Relaxed crystal structures

YIF8 (I-4m2), relaxed in r2SCAN+rVV10:
{"group": "I-4m2", "cell": {"a": 6.797, "c": 5.641}, "sites": [["Y", "2a", 0, 0, 0], ["I", "2c", 0, 0.5, 0.25], ["F", "8i", 0.2042, 0, 0.663], ["F", "8i", 0.3209, 0, 0.0605]]}

YIF8 (P21), relaxed in r2SCAN+rVV10:
{"group": "P2_1", "cell": {"a": 4.907, "b": 5.799, "c": 11.312, "beta": 96.45}, "sites": [["Y", "2a", 0.8007, 0.367, -0.003], ["I", "2a", 0.7058, 0.6184, 0.3136], ["F", "2a", 0.4036, 0.5307, 0.0008], ["F", "2a", 0.0877, 0.1527, 0.1125], ["F", "2a", 0.04, 0.1516, 0.8803], ["F", "2a", 0.6411, 0.3543, 0.2097], ["F", "2a", 0.4789, 0.8131, 0.2029], ["F", "2a", 0.8157, 0.4077, 0.4367], ["F", "2a", 0.6571, 0.8449, 0.4288], ["F", "2a", 0.3615, 0.5316, 0.3471]]}

YIF8 (P21), relaxed in r2SCAN+rVV10:
{"group": "P2_1", "cell": {"a": 5.241, "b": 5.677, "c": 10.613, "beta": 91.65}, "sites": [["Y", "2a", 0.2879, 0.75, 0.0001], ["I", "2a", 0.2207, 0.142, 0.283], ["F", "2a", 0.1132, 0.8317, 0.2113], ["F", "2a", 0.4368, 0.4559, 0.1177], ["F", "2a", 0.8998, 0.2879, 0.21], ["F", "2a", 0.2567, 0.4087, 0.3863], ["F", "2a", -0.0092, 0.0516, 0.3996], ["F", "2a", 0.4524, -0.0169, 0.3898], ["F", "2a", 1.093, 0.0948, 1.0007], ["F", "2a", 0.5486, -0.0277, 0.1211]]}

YSbF8 (P21), no spin, relaxed in r2SCAN+rVV10:
{"group": "P2_1", "cell": {"a": 6.226, "b": 5.251, "c": 10.444, "beta": 106.38}, "sites": [["Y", "2a", 0.2565, 0.75, 0.0346], ["Sb", "2a", 0.2146, 0.2451, 0.3234], ["F", "2a", 0.2977, 0.9443, 0.2393], ["F", "2a", 0.3238, 0.425, 0.1899], ["F", "2a", 0.9289, 0.201, 0.1882], ["F", "2a", 0.1109, 0.5579, 0.3631], ["F", "2a", 0.1018, 0.0553, 0.4387], ["F", "2a", 0.503, 0.2656, 0.4374], ["F", "2a", 1.0755, 0.1075, 0.9723], ["F", "2a", 0.541, -0.0112, 0.0397]]}

YIF8 (P-1), relaxed in r2SCAN+rVV10:
{"group": "P-1", "cell": {"a": 5.104, "b": 5.823, "c": 38.063, "alpha": 94.32, "beta": 94.83, "gamma": 90.09}, "sites": [["Y", "2i", 0.9981, 0.6635, 0.0451], ["Y", "2i", 0.5587, 0.163, 0.0449], ["Y", "2i", 0.1215, 0.4262, 0.135], ["Y", "2i", 0.5511, 0.9325, 0.1355], ["I", "2i", 0.6757, 0.5849, 0.2146], ["I", "2i", 0.1259, 0.1882, 0.3183], ["I", "2i", 0.6602, 0.7129, 0.3707], ["I", "2i", 0.2318, 0.2446, 0.475], ["F", "2i", 0.384, 0.497, 0.0449], ["F", "2i", 0.1712, -0.0024, 0.0446], ["F", "2i", 0.6654, 0.842, 0.0118], ["F", "2i", 0.8485, 0.3429, 0.0117], ["F", "2i", 0.7122, 0.879, 0.0791], ["F", "2i", 0.8869, 0.378, 0.079], ["F", "2i", 0.4024, 0.2147, 0.1009], ["F", "2i", 0.2236, 0.7168, 0.1012], ["F", "2i", 0.7382, 0.594, 0.1376], ["F", "2i", 0.9367, 0.0944, 0.1379], ["F", "2i", 0.4299, 0.2407, 0.1677], ["F", "2i", 0.3042, 0.7253, 0.1678], ["F", "2i", 0.9888, 0.4287, 0.1949], ["F", "2i", 0.7668, 0.8804, 0.1952], ["F", "2i", 0.939, 0.6885, 0.2473], ["F", "2i", 0.6545, 0.3416, 0.2439], ["F", "2i", 0.4627, 0.7556, 0.2442], ["F", "2i", 0.8108, 0.0298, 0.3018], ["F", "2i", 0.306, 0.9036, 0.3111], ["F", "2i", 0.4536, 0.355, 0.3204], ["F", "2i", 0.9603, 0.4759, 0.3104], ["F", "2i", 0.161, 0.1911, 0.271], ["F", "2i", 0.9875, 0.8725, 0.3678], ["F", "2i", 0.5101, 1.0099, 0.3793], ["F", "2i", 0.3679, 0.5735, 0.3882], ["F", "2i", 0.8464, 0.4335, 0.3778], ["F", "2i", 0.7617, 0.7623, 0.4178], ["F", "2i", 0.9022, 0.0872, 0.4701], ["F", "2i", 0.3935, 0.9529, 0.466], ["F", "2i", 0.5399, 0.4047, 0.465], ["F", "2i", 0.0562, 0.5286, 0.4674], ["F", "2i", 0.1811, 0.216, 0.4268]]}

YIF8 (P21), relaxed in r2SCAN+rVV10:
{"group": "P2_1", "cell": {"a": 6.712, "b": 6.425, "c": 28.32, "beta": 94.43}, "sites": [["Y", "2a", 0.2603, 0.867, 0.0313], ["Y", "2a", 0.7762, 0.0938, 0.0715], ["Y", "2a", 0.2855, 0.3931, 0.131], ["Y", "2a", 0.7858, 0.6071, 0.1211], ["I", "2a", 0.7029, 0.1469, 0.2111], ["I", "2a", 0.252, 0.6363, 0.2785], ["I", "2a", 0.7957, -0.0075, 0.3938], ["I", "2a", 0.2771, 0.4915, 0.4464], ["F", "2a", 0.2705, 0.5602, 0.0661], ["F", "2a", 0.7668, 0.4443, 0.0475], ["F", "2a", -0.0302, 0.1356, 0.0139], ["F", "2a", 0.5422, 0.1383, 0.0141], ["F", "2a", 0.5758, 0.8192, 0.0709], ["F", "2a", 0.9706, 0.8145, 0.0718], ["F", "2a", 0.2729, 0.0969, 0.0883], ["F", "2a", 0.7986, 0.9373, 0.1459], ["F", "2a", 0.0872, 0.628, 0.158], ["F", "2a", 0.5006, 0.6388, 0.1528], ["F", "2a", 0.598, 0.2941, 0.1188], ["F", "2a", 0.969, 0.2956, 0.1208], ["F", "2a", 0.7974, 0.4354, 0.1999], ["F", "2a", 0.6418, 0.8898, 0.2375], ["F", "2a", 0.3973, 0.2537, 0.202], ["F", "2a", -0.0314, 0.098, 0.2295], ["F", "2a", 0.6781, 0.2494, 0.27], ["F", "2a", 0.2863, 0.9285, 0.2782], ["F", "2a", 0.1996, 0.3607, 0.2969], ["F", "2a", 0.2203, 0.687, 0.3416], ["F", "2a", 0.5196, 0.6009, 0.3029], ["F", "2a", 0.9729, 0.6819, 0.2734], ["F", "2a", 0.8191, 0.7488, 0.3613], ["F", "2a", 1.0135, 0.4346, 0.419], ["F", "2a", 0.6224, 0.8197, 0.4275], ["F", "2a", 0.5797, 0.0315, 0.348], ["F", "2a", -0.0361, 0.09, 0.3481], ["F", "2a", 0.3797, 0.3138, 0.4006], ["F", "2a", 0.1724, 0.5965, 0.5026], ["F", "2a", 0.2272, 0.2427, 0.4748], ["F", "2a", 0.5256, 0.4561, 0.4816], ["F", "2a", 1.0281, 0.8793, 0.4282]]}

YIF8 (P21), no spin, relaxed in r2SCAN+rVV10:
{"group": "P2_1", "cell": {"a": 6.764, "b": 6.286, "c": 29.092, "beta": 104.06}, "sites": [["Y", "2a", 0.0368, 0.867, 0.0333], ["Y", "2a", 0.5496, 0.1183, 0.0466], ["Y", "2a", 0.1375, 0.3709, 0.1286], ["Y", "2a", 0.6151, 0.6013, 0.108], ["I", "2a", 0.7704, 0.0704, 0.203], ["I", "2a", 0.1604, 0.5736, 0.2628], ["I", "2a", 0.6329, 0.1077, 0.3812], ["I", "2a", 0.1705, 0.6518, 0.4238], ["F", "2a", 0.0549, 0.5258, 0.0575], ["F", "2a", 0.5302, 0.4679, 0.0272], ["F", "2a", 0.8276, 0.1566, 0.0167], ["F", "2a", 0.2092, 0.1618, 0.0167], ["F", "2a", 0.3803, 0.826, 0.06], ["F", "2a", 0.7546, 0.829, 0.0628], ["F", "2a", 0.1089, 0.044, 0.1004], ["F", "2a", 0.6287, 0.9543, 0.1357], ["F", "2a", 0.9364, 0.6309, 0.147], ["F", "2a", 0.3625, 0.6305, 0.1406], ["F", "2a", 0.4193, 0.3001, 0.0993], ["F", "2a", 0.7933, 0.3015, 0.0995], ["F", "2a", 0.6913, 0.3628, 0.1829], ["F", "2a", 0.7433, 0.7914, 0.2276], ["F", "2a", 0.502, 0.0807, 0.2065], ["F", "2a", 1.0667, 0.2426, 0.1925], ["F", "2a", 0.8375, 0.1828, 0.2638], ["F", "2a", 0.1479, 0.8671, 0.2419], ["F", "2a", 0.2448, 0.3171, 0.2951], ["F", "2a", 0.3915, 0.6716, 0.3034], ["F", "2a", 0.3504, 0.5243, 0.2249], ["F", "2a", 1.0423, 0.6628, 0.3125], ["F", "2a", 0.5876, 1.0358, 0.3159], ["F", "2a", 0.6867, 0.0981, 0.4476], ["F", "2a", 0.6458, 0.8166, 0.3878], ["F", "2a", 0.354, 0.0439, 0.3778], ["F", "2a", 0.9154, 0.0612, 0.3855], ["F", "2a", 0.3381, 0.4858, 0.3924], ["F", "2a", 0.0238, 0.7478, 0.4671], ["F", "2a", 0.2087, 0.4164, 0.4619], ["F", "2a", 0.4117, 0.744, 0.4663], ["F", "2a", 0.9332, 0.4912, 0.3926]]}

YIF8 (P-1), relaxed in r2SCAN+rVV10:
{"group": "P-1", "cell": {"a": 4.802, "b": 6.018, "c": 38.534, "alpha": 93.04, "beta": 95.15, "gamma": 90.19}, "sites": [["Y", "2i", 0.9931, 0.6518, 0.0447], ["Y", "2i", 0.5715, 0.1511, 0.0444], ["Y", "2i", 0.1455, 0.4079, 0.1334], ["Y", "2i", 0.5507, 0.9138, 0.1343], ["I", "2i", 1.0313, 0.6656, 0.2253], ["I", "2i", 0.6656, 0.2124, 0.3072], ["I", "2i", 0.0794, 0.715, 0.3848], ["I", "2i", -0.192, 0.2365, 0.4616], ["F", "2i", 0.4068, 0.4881, 0.0447], ["F", "2i", 0.157, 0.988, 0.0442], ["F", "2i", 0.6572, 0.8387, 0.0113], ["F", "2i", 0.8585, 0.3401, 0.0112], ["F", "2i", 0.7087, 0.8651, 0.0782], ["F", "2i", 0.9064, 0.3629, 0.0781], ["F", "2i", 0.4191, 0.1978, 0.0996], ["F", "2i", 0.2264, 0.701, 0.1005], ["F", "2i", 0.7402, 0.582, 0.1348], ["F", "2i", 0.9569, 1.0775, 0.1355], ["F", "2i", 0.441, 0.2066, 0.1662], ["F", "2i", 0.3001, 0.7049, 0.1681], ["F", "2i", 0.965, 0.4157, 0.1918], ["F", "2i", 0.8411, 0.8776, 0.1957], ["F", "2i", 0.0793, 0.4407, 0.2576], ["F", "2i", 0.998, 0.8667, 0.2641], ["F", "2i", 0.6616, 0.6057, 0.2308], ["F", "2i", 0.287, 0.1995, 0.3117], ["F", "2i", 0.6663, 0.3139, 0.3547], ["F", "2i", 0.6336, 0.9171, 0.3216], ["F", "2i", 0.574, 0.5058, 0.2959], ["F", "2i", 0.5329, 0.1163, 0.2607], ["F", "2i", 0.4609, 0.7191, 0.3824], ["F", "2i", 0.0949, 0.5962, 0.3382], ["F", "2i", 0.1213, 1.0015, 0.3678], ["F", "2i", 0.1699, 0.4295, 0.4013], ["F", "2i", 0.1913, 0.8404, 0.4302], ["F", "2i", 0.7518, -0.0449, 0.4802], ["F", "2i", 0.2279, 0.6276, 0.4934], ["F", "2i", 0.4246, 1.2384, 0.461], ["F", "2i", 0.7334, 0.5178, 0.4425], ["F", "2i", 0.7132, 0.099, 0.4166]]}

YIF8 (P1), relaxed in r2SCAN+rVV10:
{"group": "P1", "cell": {"a": 6.943, "b": 7.695, "c": 7.189, "alpha": 84.91, "beta": 88.8, "gamma": 89.91}, "sites": [["Y", "1a", 0.25, 0.02, 0], ["Y", "1a", 0.7511, 0.0912, -0.0771], ["I", "1a", 0.0359, 0.5091, 0.092], ["I", "1a", 0.5281, 0.0488, 0.47], ["F", "1a", -0.0443, 1.0125, 0.1369], ["F", "1a", 0.0414, 0.1251, 0.7983], ["F", "1a", 0.4666, 0.203, 0.8708], ["F", "1a", 0.5389, 0.9006, 0.0426], ["F", "1a", 0.2085, 0.294, 0.1172], ["F", "1a", 0.8403, 0.6657, 0.1404], ["F", "1a", 0.1529, 0.757, 0.9487], ["F", "1a", 0.8223, 0.3765, 0.964], ["F", "1a", 0.1867, 0.5948, 0.2746], ["F", "1a", 0.9246, 0.3835, 0.2961], ["F", "1a", 0.6002, 0.1807, 0.2306], ["F", "1a", 0.3583, -0.0473, 0.6693], ["F", "1a", 0.7149, 0.921, 0.6927], ["F", "1a", 0.3075, 0.9692, 0.3203], ["F", "1a", 0.6878, 0.22, 0.5686], ["F", "1a", 0.3594, 0.2308, 0.4826]]}

YIF8 (P-1), relaxed in r2SCAN+rVV10:
{"group": "P-1", "cell": {"a": 4.865, "b": 5.975, "c": 39.03, "alpha": 92.66, "beta": 94.13, "gamma": 90.13}, "sites": [["Y", "2i", 0.9893, 0.6511, 0.044], ["Y", "2i", 0.5622, 0.1502, 0.0438], ["Y", "2i", 0.1183, 0.4032, 0.1314], ["Y", "2i", 0.5361, 0.9101, 0.1323], ["I", "2i", 0.6603, 0.5563, 0.2101], ["I", "2i", 0.246, 0.197, 0.3122], ["I", "2i", 0.6042, 0.7206, 0.3865], ["I", "2i", 0.3134, 0.2402, 0.4624], ["F", "2i", 0.3955, 0.4861, 0.0438], ["F", "2i", 0.154, 0.9872, 0.0435], ["F", "2i", 0.6577, 0.8386, 0.0113], ["F", "2i", 0.8546, 0.3396, 0.0112], ["F", "2i", 0.7, 0.8621, 0.0772], ["F", "2i", 0.8899, 0.3607, 0.077], ["F", "2i", 0.4018, 0.1945, 0.0982], ["F", "2i", 0.2135, 0.6965, 0.0986], ["F", "2i", 0.7156, 0.569, 0.1333], ["F", "2i", 0.9443, 0.067, 0.1337], ["F", "2i", 0.4333, 0.2152, 0.1637], ["F", "2i", 0.2786, 0.6986, 0.1639], ["F", "2i", 0.9711, 0.3905, 0.1896], ["F", "2i", 0.7625, 0.8386, 0.1892], ["F", "2i", 0.9515, 0.6468, 0.2394], ["F", "2i", 0.6376, 0.324, 0.2409], ["F", "2i", 0.4659, 0.7374, 0.24], ["F", "2i", 0.8652, 0.2028, 0.3089], ["F", "2i", 0.1857, 0.3309, 0.3563], ["F", "2i", 0.1704, 0.9106, 0.3293], ["F", "2i", 0.1971, 0.4821, 0.2942], ["F", "2i", 0.1786, 0.0731, 0.2671], ["F", "2i", 0.9823, 0.7229, 0.3872], ["F", "2i", 0.6482, 0.5911, 0.3418], ["F", "2i", 0.6588, 0.0071, 0.3685], ["F", "2i", 0.6783, 0.4351, 0.4045], ["F", "2i", 0.689, 0.8523, 0.4313], ["F", "2i", 0.2573, 0.9548, 0.4804], ["F", "2i", 0.7263, 0.6275, 0.493], ["F", "2i", 0.9353, 0.2403, 0.4621], ["F", "2i", 0.24, 0.5254, 0.4442], ["F", "2i", 0.2247, 0.1083, 0.4177]]}

YIF8 (P-1), relaxed in r2SCAN+rVV10:
{"group": "P-1", "cell": {"a": 5.196, "b": 5.735, "c": 19.325, "alpha": 84.5, "beta": 83.55, "gamma": 89.78}, "sites": [["Y", "2i", 0.0043, 0.3917, 0.4102], ["Y", "2i", 0.429, 0.1138, 0.589], ["I", "2i", 0.143, 0.051, 0.2538], ["I", "2i", 0.2721, 0.2715, 0.9501], ["F", "2i", 0.0338, 0.5579, 0.0672], ["F", "2i", 0.0752, 0.7813, 0.8033], ["F", "2i", 0.1091, 0.9885, 0.9326], ["F", "2i", 0.1182, 0.2966, 0.6533], ["F", "2i", 0.138, 0.8019, 0.1977], ["F", "2i", 0.1575, 0.3303, 0.5202], ["F", "2i", 0.193, 0.0515, 0.4051], ["F", "2i", 0.234, 0.8107, 0.6529], ["F", "2i", 0.2242, 0.3508, 0.2911], ["F", "2i", 0.3246, 0.3032, 0.8545], ["F", "2i", 0.3281, 0.8277, 0.5212], ["F", "2i", 0.3835, 0.5553, 0.4036], ["F", "2i", 0.3963, 0.1662, 0.1863], ["F", "2i", 0.4054, 0.8877, 0.0622], ["F", "2i", 0.4484, 0.5672, 0.9356], ["F", "2i", 0.4564, 0.9037, 0.2911]]}
